Relaxed surfaces of Cs2Pd2Cd (R-3m)

Miller indices refer to the conventional cell with roughly a = 4.7 Å, c = 32.3 Å. A slab's termination, or an adsorbate's site, needn't be the most stable one. Unless it was free, the lattice is the bulk crystal's, which may come from another functional.

A (0001) slab (1 Cd, 2 Cs and 2 Pd atoms), relaxed in RPBE:
5
Lattice="4.693 0 0 -2.3465 4.0643 0 0 0 22.3675" pbc="T T F"
Cs 0 0 8.192
Pd 0 2.71 10.813
Cd 2.347 1.355 11.184
Pd 0 0 11.555
Cs 0 2.71 14.175

A (0001) slab with H added as an adsorbate (3 Cd, 6 Cs, 1 H and 6 Pd atoms), relaxed in RPBE with the first 9 atoms held:
16
Lattice="0 8.1286 0 -7.0396 4.0643 0 0 0 22.3675" pbc="T T F"
Cs 0 0 6.942
Cs -2.347 4.064 6.942
Cs -4.693 8.129 6.942
Pd -4.693 2.71 9.563
Pd 0 2.71 9.563
Pd -2.347 6.774 9.563
Cd -2.347 1.355 9.934
Cd -4.693 5.419 9.934
Cd 0 5.419 9.934
Pd -2.346 4.064 10.265
Pd -4.693 8.129 10.265
Pd -0.001 8.128 10.265
Cs -4.693 2.808 13.038
Cs -6.955 6.725 13.038
Cs -2.432 6.725 13.038
H -4.693 5.419 14.383

A (0001) slab with H added as an adsorbate (3 Cd, 6 Cs, 1 H and 6 Pd atoms), relaxed in RPBE with the first 9 atoms held:
16
Lattice="0 8.1286 0 -7.0396 4.0643 0 0 0 22.3675" pbc="T T F"
Cs 0 0 6.942
Cs -2.347 4.064 6.942
Cs -4.693 8.129 6.942
Pd -4.693 2.71 9.563
Pd 0 2.71 9.563
Pd -2.347 6.774 9.563
Cd -2.347 1.355 9.934
Cd -4.693 5.419 9.934
Cd 0 5.419 9.934
Pd 0 0 10.213
Pd -2.347 4.064 10.302
Pd -4.693 8.129 10.302
Cs 0 2.603 13.048
Cs -4.785 2.763 13.048
Cs -2.254 6.827 13.048
H 0 0 14.412

A (0001) slab with S added as an adsorbate (3 Cd, 6 Cs, 6 Pd and 1 S atoms), relaxed in RPBE with the first 9 atoms held:
16
Lattice="0 8.1286 0 -7.0396 4.0643 0 0 0 22.3675" pbc="T T F"
Cs 0 0 6.942
Cs -2.347 4.064 6.942
Cs -4.693 8.129 6.942
Pd -4.693 2.71 9.563
Pd 0 2.71 9.563
Pd -2.347 6.774 9.563
Cd -2.347 1.355 9.934
Cd -4.693 5.419 9.934
Cd 0 5.419 9.934
Pd -2.346 4.064 10.211
Pd -4.694 8.128 10.211
Pd 0 8.127 10.894
Cs -4.284 2.479 13.08
Cs 0 3.186 13.081
Cs -2.756 6.544 13.08
S 0 0.006 13.347

A (0001) slab (3 Cd, 6 Cs and 6 Pd atoms), relaxed in RPBE with the first 9 atoms held:
15
Lattice="0 8.1286 0 -7.0396 4.0643 0 0 0 22.3675" pbc="T T F"
Cs 0 0 6.942
Cs -2.347 4.064 6.942
Cs -4.693 8.129 6.942
Pd -4.693 2.71 9.563
Pd 0 2.71 9.563
Pd -2.347 6.774 9.563
Cd -2.347 1.355 9.934
Cd -4.693 5.419 9.934
Cd 0 5.419 9.934
Pd -2.347 4.064 10.349
Pd -4.693 8.129 10.349
Pd 0 0 10.369
Cs -4.683 2.704 12.94
Cs 0 2.723 12.94
Cs -2.357 6.768 12.94
